Relaxed structures from a DFT study of interstitial H in amorphous In-Zn oxide (In:Zn = 1:3)

They can include metastable forms and reference structures, such as a clean host or a free molecule. Learned potentials proposed many of the starting structures, and made any amorphous part.

A periodic cell (HIn18O81Zn54, charge +1), relaxed in r2SCAN:
154
Lattice="12.3486 0 0 0 12.3486 0 0 0 12.3486" pbc="T T T"
Zn 2.669 0.551 0.04
In 12.322 11.533 0.016
O 7.35 10.877 0.108
O 3.484 5.141 0.208
O 6.042 6.859 0.201
In 5.838 1.829 0.279
In 7.115 8.716 0.316
In 11.63 2.261 0.397
O 4.566 0.069 0.549
O 7.921 1.386 0.491
O 1.028 7.402 0.486
O 11.474 9.802 0.601
O 2.999 2.474 0.662
O 0.769 0.833 1.088
O 8.996 7.945 1.055
Zn 12.326 5.868 1.22
Zn 4.47 6.454 1.266
O 0.398 3.973 1.352
Zn 4.019 3.866 1.622
O 8.044 5.07 1.567
O 3.421 8.122 1.583
Zn 9.731 4.033 1.727
Zn 9.935 9.604 1.651
Zn 8.982 1.126 2.135
O 5.708 2.866 2.108
Zn 1.466 8.266 2.129
Zn 7.113 11.23 2.053
O 10.541 2.27 2.243
O 9.09 11.462 2.195
In 1.617 2.511 2.409
O 6.677 9.255 2.404
Zn 4.077 12.127 2.381
H 11.922 0.117 2.55
Zn 8.954 6.612 2.554
Zn 6.619 4.474 2.685
In 4.766 8.725 3.032
O 0.137 6.838 3.077
O 5.044 5.897 3.154
O 5.945 12.251 3.167
O 2.66 0.81 3.322
O 10.194 5.137 3.272
O 0.978 9.627 3.346
O 3.202 3.644 3.375
Zn 6.592 1.704 3.51
O 3.819 10.534 3.481
O 11.833 12.291 3.504
O 10.038 9.331 3.588
Zn 1.404 11.613 3.757
O 8.435 1.647 3.934
Zn 8.037 9.107 3.935
Zn 10.082 11.317 3.907
Zn 11.225 1.87 4.009
In 12.189 5.041 4.138
O 0.476 2.998 4.205
O 8.135 7.222 4.238
In 11.77 8.395 4.392
Zn 3.763 2.103 4.455
O 7.295 4.565 4.522
Zn 6.407 6.39 4.493
Zn 3.593 5.185 4.552
Zn 5.273 11.152 4.681
Zn 2.469 9.382 4.808
O 4.011 8.146 4.875
Zn 9.206 4.549 4.958
O 5.609 2.091 5.145
O 6.729 9.925 5.22
O 1.712 5.264 5.287
O 1.793 11.135 5.594
Zn 8.77 1.487 5.813
O 10.781 1.599 5.843
O 9.691 11.276 5.766
Zn 1.525 3.341 5.91
O 10.958 4.781 5.899
O 0.982 8.475 5.86
O 10.46 7.801 6.029
Zn 5.414 8.704 6.15
O 2.948 2.06 6.238
In 6.499 3.689 6.237
O 4.525 4.589 6.274
O 6.375 6.976 6.33
Zn 8.345 7.508 6.403
Zn 5.67 0.752 6.519
Zn 1.549 6.774 6.511
Zn 7.865 10.891 6.532
O 4.596 11.524 6.492
Zn 2.783 0.122 6.569
O 8.624 3.34 6.674
Zn 10.209 9.533 6.804
O 7.582 0.43 6.988
Zn 0.916 10.185 7.02
Zn 10.954 12.334 6.958
In 11.129 3.141 7.273
Zn 10.724 6.23 7.328
Zn 3.871 3.116 7.644
O 8.402 9.3 7.566
In 4.995 6.169 7.68
O 11.494 10.625 7.715
O 0.901 3.32 7.823
O 8.793 6.313 7.897
O 2.917 6.423 7.923
O 0.194 6.426 8.001
O 4.744 8.7 7.959
O 5.233 1.685 8.16
Zn 5.029 10.576 8.232
O 1.769 12.336 8.178
O 6.453 4.292 8.254
O 11.151 1.317 8.455
In 8.507 4.291 8.746
Zn 1.635 5.052 8.652
O 1.559 9.32 8.691
Zn 3.101 8.163 8.834
O 10.598 4.397 8.865
Zn 0.102 8.02 8.949
In 7.133 0.856 9.049
In 0.78 1.489 9.223
O 6.638 11.117 9.25
Zn 7.662 6.949 9.392
Zn 8.191 9.919 9.445
O 3.598 3.872 9.453
Zn 4.12 1.01 9.588
O 5.744 6.387 9.63
O 8.571 2.224 9.725
Zn 11.03 10.582 9.653
O 4.014 11.324 9.741
In 1.983 11.019 9.85
Zn 5.442 4.307 9.999
O 9.305 11.469 10.05
Zn 10.156 0.95 10.052
O 11.238 8.722 10.168
O 0.094 11.816 10.303
O 2.521 1.386 10.553
O 1.225 5.192 10.579
O 8.442 5.531 10.641
O 5.825 0.973 10.721
In 11.437 4.65 10.74
O 8.055 8.39 10.681
O 3.118 7.931 10.792
O 0.199 2.765 10.873
Zn 5.045 7.585 10.912
In 5.584 11.261 11.234
In 2.362 3.484 11.255
Zn 9.403 7.117 11.534
Zn 8.371 2.89 11.579
O 6.406 3.64 11.56
Zn 2.242 6.456 11.654
Zn 11.913 8.23 11.889
O 5.171 9.339 11.86
O 10.584 0.543 11.995
O 11.099 6.315 11.996
O 2.095 10.878 12.048
O 10.087 3.62 12.14
Zn 8.858 11.986 12.053
Zn 7.199 5.35 12.159
Zn 3.212 9.293 12.293

A periodic cell (HIn18O81Zn54, charge +1), relaxed in HSE06:
154
Lattice="12.3486 0 0 0 12.3486 0 0 0 12.3486" pbc="T T T"
Zn 2.66 0.56 0.037
In 12.32 11.538 0.006
O 7.348 10.874 0.099
O 3.496 5.145 0.224
O 6.046 6.867 0.203
In 5.871 1.819 0.276
In 7.115 8.72 0.304
In 11.626 2.253 0.399
O 4.566 0.095 0.541
O 7.934 1.376 0.49
O 1.024 7.39 0.494
O 11.474 9.816 0.594
O 2.948 2.487 0.662
O 0.748 0.821 1.093
O 8.981 7.944 1.055
Zn 12.318 5.862 1.219
Zn 4.478 6.46 1.285
O 0.373 3.963 1.367
Zn 4.013 3.842 1.616
O 8.042 5.055 1.572
O 3.427 8.135 1.579
Zn 9.734 4.019 1.736
Zn 9.943 9.592 1.652
Zn 7.116 11.229 2.044
Zn 8.997 1.108 2.14
O 5.708 2.856 2.091
Zn 1.47 8.246 2.136
O 10.545 2.256 2.243
O 9.087 11.448 2.205
In 1.605 2.517 2.407
O 6.666 9.258 2.389
Zn 4.087 12.169 2.381
H 11.95 0.132 2.554
Zn 8.934 6.597 2.56
Zn 6.61 4.467 2.692
In 4.751 8.789 3.003
O 0.126 6.821 3.094
O 5.047 5.87 3.153
O 5.95 12.253 3.162
O 2.652 0.825 3.314
O 10.192 5.126 3.282
O 3.19 3.637 3.368
O 0.98 9.605 3.356
Zn 6.586 1.704 3.52
O 3.805 10.57 3.468
O 11.849 12.292 3.501
O 10.054 9.32 3.589
Zn 1.419 11.607 3.765
O 8.43 1.657 3.927
Zn 8.029 9.105 3.922
Zn 10.112 11.299 3.901
Zn 11.237 1.862 4.014
In 12.18 5.029 4.143
O 0.474 3.003 4.202
O 8.122 7.23 4.242
In 11.777 8.38 4.392
Zn 3.751 2.11 4.461
O 7.29 4.571 4.527
Zn 3.587 5.166 4.544
Zn 6.398 6.391 4.498
Zn 5.268 11.158 4.676
O 4.035 8.182 4.836
Zn 2.462 9.375 4.811
Zn 9.206 4.535 4.962
O 5.605 2.108 5.152
O 6.727 9.934 5.21
O 1.705 5.261 5.281
O 1.797 11.131 5.603
Zn 8.768 1.498 5.808
O 9.694 11.288 5.758
O 10.776 1.616 5.853
Zn 1.519 3.342 5.912
O 10.967 4.769 5.906
O 0.981 8.463 5.859
O 10.469 7.813 6.022
Zn 5.415 8.705 6.144
O 2.944 2.064 6.241
In 6.5 3.704 6.232
O 4.529 4.592 6.28
O 6.358 6.973 6.339
Zn 8.332 7.516 6.419
Zn 5.671 0.777 6.532
Zn 1.541 6.759 6.516
Zn 7.868 10.905 6.514
O 4.606 11.546 6.487
Zn 2.781 0.121 6.579
O 8.611 3.35 6.668
Zn 10.198 9.546 6.793
O 7.579 0.44 6.993
Zn 0.917 10.163 7.015
Zn 10.959 12.339 6.956
In 11.137 3.143 7.286
Zn 10.726 6.239 7.307
Zn 3.879 3.117 7.646
O 8.398 9.311 7.556
In 4.989 6.163 7.679
O 11.501 10.622 7.702
O 0.895 3.32 7.826
O 8.798 6.308 7.897
O 2.921 6.424 7.923
O 4.741 8.723 7.949
O 0.189 6.429 8.009
O 1.789 0.016 8.202
O 5.23 1.69 8.179
O 6.464 4.287 8.248
Zn 5.023 10.595 8.236
O 11.168 1.318 8.455
In 8.51 4.291 8.733
Zn 1.625 5.059 8.665
O 1.579 9.333 8.696
Zn 3.117 8.165 8.835
O 10.589 4.37 8.883
In 7.119 0.863 9.046
Zn 0.129 8.027 8.953
In 0.78 1.496 9.233
O 6.637 11.133 9.255
Zn 7.656 6.934 9.398
Zn 8.183 9.922 9.442
O 3.599 3.862 9.465
Zn 4.12 1.008 9.609
O 5.734 6.384 9.615
Zn 11.048 10.575 9.646
O 8.563 2.211 9.713
In 1.984 11.034 9.846
O 4.013 11.328 9.757
Zn 10.155 0.941 10.038
Zn 5.45 4.298 9.992
O 9.321 11.454 10.049
O 11.265 8.721 10.17
O 0.101 11.817 10.303
O 2.514 1.401 10.557
O 1.222 5.18 10.593
O 8.43 5.52 10.64
O 5.837 0.967 10.727
In 11.434 4.636 10.748
O 8.048 8.384 10.677
O 3.126 7.914 10.792
O 0.195 2.764 10.881
Zn 5.049 7.571 10.922
In 5.587 11.265 11.233
In 2.356 3.482 11.252
Zn 9.391 7.099 11.539
Zn 8.382 2.88 11.566
O 6.411 3.628 11.56
Zn 2.248 6.445 11.671
O 5.178 9.348 11.849
Zn 11.911 8.231 11.9
O 10.589 0.544 11.986
O 11.097 6.306 11.985
O 2.091 10.88 12.033
Zn 8.859 11.982 12.033
O 10.093 3.612 12.142
Zn 7.189 5.341 12.168
Zn 3.217 9.293 12.268

A periodic cell (HIn18O81Zn54, charge +1), relaxed in r2SCAN:
154
Lattice="12.3486 0 0 0 12.3486 0 0 0 12.3486" pbc="T T T"
Zn 2.655 0.577 0.015
O 7.228 10.905 0.061
In 12.284 11.622 0.123
O 6.01 6.892 0.159
O 3.439 5.153 0.276
In 7.044 8.759 0.272
In 5.773 1.828 0.352
O 1.012 7.482 0.434
O 11.445 9.853 0.545
O 4.512 0.036 0.57
O 7.871 1.375 0.559
In 11.6 2.337 0.576
O 3.166 2.488 0.667
O 0.859 0.956 1.024
O 8.924 8.036 0.955
Zn 0.002 5.934 1.213
Zn 4.492 6.467 1.258
O 3.43 8.132 1.524
O 0.376 4.031 1.635
O 8.049 5.243 1.649
Zn 9.887 9.684 1.572
Zn 4.088 3.895 1.72
Zn 9.709 4.206 1.766
Zn 7.004 11.244 2.012
Zn 9.052 1.127 2.091
Zn 1.522 8.261 2.105
O 8.993 11.378 2.069
O 5.803 2.823 2.225
O 10.431 2.427 2.391
O 6.591 9.272 2.406
Zn 3.959 12.095 2.398
In 1.695 2.441 2.462
Zn 9.029 6.899 2.627
Zn 6.691 4.459 2.718
In 4.703 8.713 3.041
O 5.069 5.817 3.141
O 0.406 6.726 3.062
O 10.27 5.366 3.241
O 10.274 8.693 3.249
O 5.841 12.205 3.188
O 0.956 9.569 3.346
O 2.645 0.775 3.422
O 3.241 3.598 3.433
O 3.724 10.484 3.496
O 11.596 12.213 3.507
Zn 6.697 1.555 3.572
Zn 1.018 11.597 3.8
Zn 9.822 11.657 3.897
O 8.528 1.069 4.046
Zn 11.328 1.69 4.046
In 12.283 4.882 3.974
H 9.799 9.123 3.992
Zn 7.63 9.256 4.111
O 0.521 2.871 4.278
O 8.029 7.373 4.328
In 11.971 8.182 4.394
Zn 3.834 2.071 4.52
Zn 6.378 6.37 4.512
O 7.413 4.575 4.58
Zn 3.6 5.183 4.576
Zn 5.04 11.229 4.741
O 3.858 7.99 4.789
Zn 2.438 9.445 4.758
Zn 9.293 4.785 4.89
O 9.059 10.344 5.043
O 5.72 2.062 5.178
O 1.724 5.198 5.294
O 6.287 9.895 5.391
O 1.638 11.14 5.606
O 10.987 4.747 5.834
Zn 8.869 1.415 5.94
O 1.098 8.426 5.891
O 10.872 1.424 5.97
Zn 1.537 3.32 5.963
O 10.569 7.783 5.974
Zn 5.087 8.566 6.193
O 2.978 2.066 6.3
In 6.594 3.663 6.282
O 4.575 4.524 6.284
O 6.245 6.948 6.358
Zn 8.196 7.511 6.446
Zn 1.59 6.699 6.498
Zn 7.664 10.763 6.53
O 4.418 11.679 6.543
Zn 2.596 0.16 6.575
Zn 5.724 0.727 6.581
Zn 10.082 9.518 6.638
O 8.691 3.219 6.794
O 7.645 0.289 7.015
Zn 0.784 10.056 6.976
Zn 11.68 0.143 7.227
In 11.043 3.16 7.262
Zn 10.716 6.244 7.266
O 8.352 9.26 7.577
O 11.31 10.637 7.589
Zn 3.947 3.106 7.668
In 4.968 6.056 7.743
O 8.783 6.291 7.849
O 0.864 3.38 7.854
O 1.3 0.113 8.048
O 2.901 6.381 7.963
O 0.172 6.474 7.985
O 4.583 8.765 8.011
O 5.375 1.724 8.19
Zn 4.883 10.636 8.204
O 6.5 4.319 8.28
O 11.148 1.484 8.624
Zn 1.522 5.101 8.662
O 1.434 9.386 8.72
In 8.538 4.278 8.824
Zn 2.958 8.167 8.83
O 10.623 4.452 8.89
Zn 12.331 8.045 8.947
In 7.227 0.783 9.112
O 6.523 11.105 9.233
In 0.759 1.725 9.334
Zn 7.662 6.948 9.37
Zn 8.099 9.941 9.44
O 3.726 3.792 9.522
Zn 4.186 1.169 9.623
O 5.747 6.383 9.646
Zn 10.904 10.604 9.618
O 3.863 11.482 9.66
O 8.561 2.244 9.82
In 1.831 11.155 9.805
Zn 5.543 4.295 10.067
O 11.095 8.733 10.147
O 9.185 11.563 10.059
Zn 10.185 0.986 10.189
O 12.282 11.829 10.357
O 2.502 1.431 10.522
O 1.247 5.205 10.593
O 7.988 8.414 10.633
O 8.453 5.571 10.657
O 5.832 0.999 10.765
In 11.415 4.679 10.791
O 3.071 7.936 10.766
Zn 5.002 7.615 10.857
O 0.222 2.86 11.069
In 5.463 11.29 11.196
In 2.454 3.55 11.313
Zn 9.402 7.207 11.504
Zn 8.348 2.882 11.678
O 6.426 3.672 11.68
Zn 2.237 6.482 11.674
O 5.09 9.362 11.79
Zn 11.893 8.3 11.856
O 11.093 6.355 12.017
O 2.038 10.927 12.003
O 10.53 0.61 12.141
Zn 8.795 11.981 12.11
O 10.066 3.663 12.214
Zn 7.244 5.417 12.215
Zn 3.134 9.323 12.233

A periodic cell (HIn18O81Zn54, charge +1), relaxed in HSE06:
154
Lattice="12.3486 0 0 0 12.3486 0 0 0 12.3486" pbc="T T T"
Zn 2.64 0.588 0.013
O 7.224 10.899 0.057
In 12.285 11.62 0.099
O 6.015 6.901 0.166
In 5.821 1.816 0.347
O 3.462 5.151 0.274
In 7.048 8.761 0.268
O 1.011 7.459 0.443
O 7.891 1.365 0.548
O 11.451 9.862 0.542
O 4.514 0.075 0.56
In 11.601 2.326 0.563
O 3.087 2.503 0.674
O 0.833 0.936 1.03
O 8.914 8.031 0.963
Zn 12.347 5.919 1.216
Zn 4.498 6.468 1.277
O 3.436 8.139 1.522
O 0.361 4.016 1.621
Zn 9.906 9.666 1.583
Zn 4.08 3.865 1.703
O 8.049 5.222 1.654
Zn 9.714 4.188 1.769
Zn 7.015 11.24 2.006
Zn 9.079 1.106 2.076
Zn 1.527 8.232 2.114
O 9.002 11.369 2.064
O 5.803 2.816 2.201
O 10.444 2.411 2.378
O 6.586 9.274 2.402
Zn 3.972 12.139 2.396
In 1.676 2.45 2.455
Zn 9.017 6.882 2.641
Zn 6.677 4.459 2.725
In 4.691 8.769 3.015
O 5.073 5.804 3.143
O 0.386 6.712 3.078
O 5.851 12.207 3.183
O 10.262 5.34 3.259
O 10.278 8.688 3.266
O 0.957 9.551 3.347
O 2.638 0.8 3.409
O 3.229 3.599 3.419
O 3.713 10.518 3.477
Zn 6.695 1.553 3.582
O 11.591 12.207 3.563
Zn 1.015 11.585 3.802
Zn 9.808 11.657 3.899
O 8.534 1.078 4.038
In 12.267 4.884 3.992
H 9.803 9.117 4.003
Zn 11.329 1.69 4.055
Zn 7.624 9.251 4.115
O 0.511 2.888 4.269
O 8.02 7.375 4.343
In 11.981 8.184 4.395
Zn 3.817 2.084 4.518
Zn 6.37 6.373 4.521
O 7.4 4.578 4.584
Zn 3.592 5.165 4.566
Zn 5.033 11.227 4.732
O 3.885 8.033 4.758
Zn 2.438 9.448 4.755
Zn 9.288 4.754 4.908
O 9.058 10.337 5.042
O 5.716 2.081 5.178
O 1.718 5.202 5.292
O 6.289 9.911 5.387
O 1.648 11.14 5.606
O 10.992 4.738 5.849
Zn 8.868 1.429 5.941
O 1.104 8.422 5.887
O 10.868 1.446 5.989
Zn 1.527 3.325 5.961
O 10.599 7.798 5.971
Zn 5.092 8.578 6.189
O 2.97 2.076 6.299
In 6.588 3.678 6.277
O 4.577 4.529 6.291
O 6.223 6.947 6.369
Zn 1.583 6.697 6.507
Zn 8.167 7.52 6.469
Zn 7.67 10.774 6.518
O 4.427 11.696 6.535
Zn 2.6 0.165 6.575
Zn 5.72 0.751 6.582
Zn 10.079 9.52 6.636
O 8.682 3.243 6.773
O 7.637 0.303 7.015
Zn 0.796 10.053 6.972
Zn 11.685 0.148 7.235
Zn 10.717 6.256 7.245
In 11.049 3.164 7.28
O 8.35 9.271 7.575
O 11.322 10.636 7.578
Zn 3.95 3.109 7.667
In 4.96 6.051 7.745
O 8.785 6.291 7.85
O 0.858 3.379 7.857
O 2.905 6.382 7.965
O 0.167 6.473 7.991
O 4.582 8.793 8
O 1.311 0.124 8.056
O 5.365 1.727 8.2
Zn 4.88 10.659 8.209
O 6.508 4.314 8.273
O 11.161 1.486 8.63
Zn 1.51 5.108 8.672
O 1.455 9.397 8.721
In 8.537 4.284 8.81
Zn 2.979 8.172 8.833
O 10.61 4.429 8.91
Zn 0.016 8.052 8.949
In 7.198 0.801 9.099
O 6.526 11.128 9.239
In 0.761 1.731 9.333
Zn 7.654 6.936 9.383
Zn 8.092 9.945 9.443
O 3.725 3.774 9.536
Zn 4.184 1.174 9.647
O 5.735 6.377 9.635
Zn 10.928 10.585 9.615
O 3.865 11.49 9.675
O 8.551 2.23 9.795
In 1.839 11.165 9.8
Zn 5.543 4.289 10.064
O 9.212 11.53 10.07
Zn 10.175 0.966 10.171
O 11.123 8.721 10.151
O 12.296 11.822 10.349
O 2.488 1.441 10.52
O 1.244 5.194 10.603
O 7.982 8.409 10.635
O 8.439 5.56 10.656
O 5.84 0.996 10.768
In 11.411 4.666 10.798
O 3.081 7.923 10.768
Zn 5.01 7.606 10.872
O 0.215 2.859 11.062
In 5.468 11.296 11.198
In 2.441 3.551 11.312
Zn 9.393 7.189 11.515
Zn 8.362 2.873 11.655
O 6.436 3.66 11.676
Zn 2.246 6.472 11.683
O 5.1 9.373 11.784
Zn 11.894 8.293 11.872
O 11.091 6.341 12.011
O 2.04 10.929 11.988
O 10.538 0.606 12.128
Zn 8.802 11.965 12.093
O 10.072 3.652 12.21
Zn 7.234 5.408 12.226
Zn 3.142 9.322 12.215

A periodic cell (HIn18O81Zn54, charge -1), relaxed in r2SCAN:
154
Lattice="12.3486 0 0 0 12.3486 0 0 0 12.3486" pbc="T T T"
Zn 2.719 0.582 0.007
O 7.308 10.855 0.091
O 3.487 5.18 0.207
O 6.038 6.843 0.192
In 0.008 11.575 0.184
In 5.818 1.84 0.267
In 7.087 8.708 0.346
In 11.678 2.26 0.386
O 7.915 1.402 0.479
O 1.018 7.4 0.493
O 4.575 0.048 0.557
O 3.152 2.523 0.613
O 11.455 9.816 0.565
O 0.935 0.939 0.962
O 8.997 7.979 1.059
Zn 12.336 5.874 1.236
O 0.473 3.991 1.293
Zn 4.46 6.49 1.263
O 8.143 5.088 1.525
Zn 4.124 3.93 1.621
O 3.397 8.159 1.579
Zn 9.859 4.059 1.706
Zn 9.936 9.676 1.66
Zn 7.087 11.191 2.046
O 9.044 11.518 2.04
O 5.736 2.902 2.079
Zn 1.463 8.271 2.14
Zn 9.039 1.184 2.152
O 10.627 2.302 2.232
In 1.697 2.546 2.365
O 6.6 9.233 2.434
Zn 4.012 12.067 2.38
Zn 8.958 6.64 2.555
Zn 7.236 3.959 2.76
O 0.113 6.85 3.093
In 4.693 8.593 3.157
O 5.904 12.187 3.168
O 2.67 0.841 3.32
O 10.198 5.157 3.29
O 4.816 6.297 3.262
O 0.939 9.614 3.349
O 3.259 3.706 3.366
O 11.729 12.213 3.428
Zn 6.525 1.573 3.493
O 8.253 2.383 3.54
O 3.81 10.487 3.478
O 9.981 9.406 3.581
Zn 1.157 11.693 3.764
Zn 11.444 1.686 3.94
Zn 8.008 9.149 3.933
Zn 10.05 11.424 3.978
O 0.533 3.024 4.179
In 12.181 5.05 4.161
O 8.122 7.261 4.213
H 8.656 0.18 4.404
Zn 3.761 2.131 4.449
Zn 6.394 6.399 4.395
In 11.715 8.457 4.393
Zn 3.561 5.274 4.549
O 7.265 4.681 4.572
Zn 5.238 11.083 4.691
Zn 2.403 9.499 4.815
Zn 9.211 4.469 4.943
O 5.612 2.053 5.143
O 3.909 8.287 5.08
O 1.699 5.307 5.311
O 6.742 9.943 5.272
Zn 8.776 1.46 5.525
O 1.728 11.228 5.576
O 10.786 1.548 5.795
Zn 1.523 3.366 5.912
O 10.964 4.732 5.905
O 0.901 8.555 5.897
O 9.835 11.031 5.907
O 10.435 7.74 6.018
O 2.947 2.082 6.237
In 6.499 3.67 6.211
Zn 5.44 8.729 6.217
O 4.522 4.584 6.268
O 6.357 6.981 6.287
Zn 8.336 7.471 6.361
Zn 5.733 0.698 6.511
Zn 1.551 6.866 6.494
O 4.569 11.527 6.501
Zn 2.775 0.152 6.57
O 8.622 3.244 6.572
Zn 7.967 10.861 6.553
O 7.633 0.416 6.973
Zn 10.271 9.403 6.969
Zn 10.902 12.262 6.988
Zn 0.91 10.287 7.06
In 11.102 3.06 7.239
Zn 10.729 6.182 7.312
Zn 3.89 3.12 7.637
In 4.993 6.178 7.648
O 8.397 9.225 7.632
O 0.882 3.309 7.814
O 8.783 6.26 7.864
O 2.911 6.439 7.903
O 11.519 10.561 7.88
O 0.186 6.454 7.995
O 5.242 1.669 8.128
O 4.809 8.69 8.054
O 6.484 4.243 8.233
Zn 5.024 10.589 8.239
O 1.745 12.3 8.184
O 11.141 1.26 8.462
Zn 1.599 5.072 8.613
In 8.519 4.266 8.742
O 1.596 9.334 8.702
O 10.608 4.357 8.833
Zn 3.12 8.166 8.841
Zn 0.102 8.08 8.913
In 7.152 0.856 9.026
In 0.77 1.467 9.234
O 6.643 11.127 9.245
O 3.628 3.879 9.441
Zn 7.688 6.953 9.365
Zn 8.189 9.917 9.48
Zn 4.138 1.015 9.567
O 5.759 6.359 9.598
O 8.592 2.214 9.719
O 4.005 11.335 9.747
Zn 11.047 10.574 9.799
In 1.973 11.014 9.904
Zn 5.472 4.31 9.979
Zn 10.159 0.906 10.09
O 9.305 11.439 10.141
O 11.22 8.671 10.183
O 0.115 11.824 10.416
O 2.542 1.406 10.521
O 1.235 5.206 10.553
O 8.453 5.527 10.627
O 5.826 0.982 10.705
In 11.445 4.653 10.718
O 8.034 8.367 10.695
O 0.225 2.784 10.846
O 3.128 7.922 10.793
Zn 5.063 7.572 10.875
In 2.391 3.504 11.241
In 5.588 11.262 11.227
O 6.426 3.644 11.539
Zn 9.397 7.121 11.549
Zn 8.393 2.873 11.583
Zn 2.233 6.468 11.654
O 5.176 9.319 11.809
Zn 11.906 8.222 11.902
O 10.609 0.559 12.025
O 11.091 6.294 12.011
O 10.123 3.609 12.107
O 2.115 10.865 12.088
Zn 7.208 5.339 12.172
Zn 8.878 11.973 12.182
Zn 3.241 9.295 12.307

A periodic cell (HIn18O81Zn54, charge -1), relaxed in HSE06:
154
Lattice="12.3486 0 0 0 12.3486 0 0 0 12.3486" pbc="T T T"
Zn 2.688 0.602 0.03
O 7.348 10.832 0.129
In 12.338 11.571 0.107
O 3.466 5.212 0.176
O 6.024 6.848 0.18
O 7.943 1.312 0.32
In 5.882 1.821 0.303
In 7.082 8.692 0.35
In 11.693 2.268 0.387
O 0.971 7.405 0.488
O 11.396 9.85 0.535
O 4.556 0.072 0.56
O 2.974 2.551 0.621
O 0.892 0.881 0.976
O 8.972 7.962 1.074
Zn 12.28 5.862 1.223
O 0.441 3.993 1.338
Zn 4.451 6.493 1.261
O 8.073 5.095 1.54
Zn 4.01 3.928 1.566
O 3.387 8.165 1.572
Zn 9.917 9.647 1.668
Zn 9.12 1.099 1.945
Zn 9.654 3.833 1.873
O 5.571 2.916 1.994
Zn 1.458 8.239 2.131
Zn 7.097 11.181 2.071
O 10.729 2.165 2.231
O 9.043 11.491 2.272
In 1.655 2.534 2.392
O 6.607 9.217 2.433
Zn 4.093 12.144 2.41
Zn 8.934 6.57 2.557
Zn 6.997 3.956 2.693
O 8.306 2.54 3.044
O 0.099 6.806 3.1
In 4.694 8.619 3.122
O 4.828 6.317 3.247
O 5.97 12.252 3.188
O 2.697 0.863 3.314
O 10.191 5.096 3.294
O 3.219 3.72 3.364
O 0.964 9.578 3.356
O 3.856 10.518 3.454
O 10.03 9.308 3.582
O 11.823 12.187 3.644
Zn 7.021 1.373 3.833
Zn 1.278 11.694 3.768
Zn 8.019 9.105 3.924
Zn 11.429 1.663 3.988
Zn 10.192 11.283 3.952
In 12.164 5.003 4.143
O 0.522 3.003 4.205
O 8.138 7.231 4.239
Zn 3.895 2.166 4.369
Zn 6.403 6.385 4.395
In 11.76 8.391 4.389
O 7.241 4.637 4.525
Zn 3.55 5.296 4.511
H 8.27 0.527 4.66
Zn 5.268 11.104 4.683
Zn 2.425 9.47 4.798
Zn 9.19 4.461 4.921
O 3.943 8.293 5.035
O 5.722 2.067 5.137
O 1.688 5.302 5.281
O 6.755 9.932 5.253
O 1.815 11.194 5.593
O 10.756 1.618 5.847
O 9.729 11.174 5.839
Zn 8.785 1.451 5.929
Zn 1.608 3.357 5.863
O 10.957 4.741 5.909
O 0.925 8.518 5.884
O 10.456 7.788 6.029
O 3.036 2.081 6.176
In 6.468 3.737 6.202
Zn 5.442 8.722 6.201
O 4.503 4.607 6.264
O 6.349 6.966 6.293
Zn 8.33 7.478 6.384
Zn 1.549 6.822 6.495
O 4.643 11.55 6.512
Zn 2.822 0.16 6.56
Zn 5.725 0.773 6.574
O 8.569 3.306 6.596
Zn 7.905 10.876 6.559
Zn 10.226 9.496 6.872
Zn 10.978 12.306 6.929
Zn 0.943 10.232 7.017
O 7.596 0.381 7.153
In 11.211 3.125 7.265
Zn 10.728 6.215 7.29
Zn 3.885 3.122 7.642
O 8.402 9.258 7.611
In 4.989 6.182 7.653
O 0.952 3.31 7.789
O 11.533 10.616 7.752
O 8.791 6.271 7.878
O 2.922 6.458 7.903
O 0.191 6.434 7.988
O 4.816 8.718 8.033
O 1.823 0.009 8.198
O 5.227 1.698 8.195
O 6.473 4.279 8.223
Zn 5.044 10.606 8.271
O 11.194 1.301 8.447
Zn 1.632 5.077 8.639
In 8.516 4.263 8.705
O 1.607 9.35 8.681
Zn 3.14 8.187 8.833
O 10.599 4.343 8.856
Zn 0.146 8.053 8.906
In 7.118 0.845 9.137
In 0.797 1.476 9.239
O 3.592 3.906 9.439
Zn 7.672 6.916 9.394
O 6.634 11.105 9.35
Zn 8.181 9.892 9.477
Zn 4.111 0.991 9.597
O 5.737 6.372 9.594
O 8.593 2.215 9.687
Zn 11.078 10.599 9.689
O 4.005 11.322 9.778
In 1.976 11.023 9.876
Zn 5.457 4.304 9.97
O 9.327 11.455 10.046
Zn 10.19 0.952 10.056
O 11.287 8.731 10.136
O 0.119 11.845 10.355
O 2.525 1.432 10.538
O 1.194 5.202 10.562
O 8.433 5.488 10.629
In 11.401 4.635 10.747
O 8.036 8.349 10.702
O 5.788 0.966 10.751
O 0.193 2.783 10.839
O 3.119 7.926 10.784
Zn 5.045 7.569 10.894
In 2.35 3.52 11.232
In 5.567 11.258 11.284
Zn 8.405 2.902 11.543
O 6.433 3.618 11.509
Zn 9.34 7.054 11.6
Zn 2.195 6.484 11.651
O 5.174 9.326 11.846
Zn 11.865 8.245 11.887
O 10.598 0.546 12.007
O 11.076 6.311 11.973
O 2.082 10.853 12.04
Zn 8.846 11.945 11.973
O 10.111 3.591 12.168
Zn 7.168 5.312 12.187
Zn 3.22 9.297 12.293
